Relaxed structures: Fm-3m PbF2(110) on Fm-3m SrF2(110)

1 cell of PbF2(110) on 1 of SrF2(110), with [1-10] along [1-10]; the film is strained by −2.0% and −2.0% in the plane and +2.3% along its normal. The learned potential PET-MAD placed the film on the substrate, for up to three pairs of terminations. DFT then relaxed up to 6 Å on each side of the interface, with the rest of the substrate held and the rest of the film rigid, and the same atoms of each slab alone.

The interface (36 F, 9 Pb and 9 Sr atoms), relaxed in r2SCAN+rVV10:
54
Lattice="4.0827 0 0 0 5.7739 0 0 0 50.4" pbc="T T F"
F 2.042 1.354 7.495
F 2.042 4.419 7.488
Sr 0 0 7.623
Sr 2.04 2.887 9.447
F 0.001 1.447 9.535
F 0.001 4.326 9.533
F 2.042 1.446 11.538
F 2.042 4.326 11.536
Sr 4.082 0 11.572
F 0 1.444 13.593
Sr 2.041 2.887 13.593
F 0 4.33 13.593
Sr 0 0 15.634
F 2.041 1.444 15.634
F 2.041 4.33 15.634
F 0 1.444 17.676
Sr 2.041 2.887 17.676
F 0 4.33 17.676
Sr 0 0.001 19.714
F 2.042 1.444 19.718
F 2.042 4.331 19.718
F 0 1.445 21.76
Sr 2.042 2.888 21.753
F 0 4.332 21.76
Sr 0.001 0.002 23.798
F 2.042 1.437 23.789
F 2.042 4.341 23.788
F 0.001 1.411 25.868
Pb 2.042 2.89 25.877
F 0.001 4.369 25.869
Pb 0.001 0.004 28.01
F 2.041 1.477 28.021
F 2.043 4.306 28.02
F 0.002 1.417 30.147
Pb 2.042 2.892 30.144
F 0.001 4.367 30.147
Pb 0.001 0.005 32.277
F 2.04 1.472 32.277
F 2.046 4.31 32.277
F 0.005 1.423 34.409
Pb 2.043 2.892 34.408
F 4.081 4.359 34.408
Pb 0.001 0.005 36.54
F 2.04 1.472 36.54
F 2.046 4.31 36.54
F 0.002 1.434 38.648
Pb 2.037 2.889 38.642
F 4.081 4.343 38.645
Pb 4.082 0.003 40.912
F 2.04 1.533 40.917
F 2.043 4.247 40.913
F 0.001 1.488 42.806
F 0.002 4.286 42.795
Pb 2.035 2.89 42.865

The strained slab of Fm-3m PbF2(110) alone (18 F and 9 Pb atoms), relaxed in r2SCAN+rVV10:
27
Lattice="4.0827 0 0 0 5.7739 0 0 0 30.24" pbc="T T F"
Pb 2.039 2.892 6.692
F 0.001 1.494 6.762
F 4.082 4.287 6.763
Pb 4.082 0.004 8.634
F 2.04 1.537 8.622
F 2.041 4.247 8.624
F 4.082 1.438 10.893
Pb 2.04 2.892 10.896
F 0 4.346 10.895
Pb 0.001 0.007 12.988
F 2.04 1.474 12.988
F 2.046 4.312 12.989
F 0.005 1.425 15.12
Pb 2.043 2.894 15.12
F 4.081 4.361 15.12
Pb 0.001 0.007 17.251
F 2.04 1.474 17.252
F 2.046 4.312 17.252
F 0.002 1.436 19.36
Pb 2.037 2.891 19.354
F 4.081 4.345 19.356
Pb 4.082 0.005 21.624
F 2.039 1.535 21.629
F 2.043 4.25 21.625
F 0.001 1.49 23.517
F 0.002 4.288 23.506
Pb 2.035 2.892 23.577
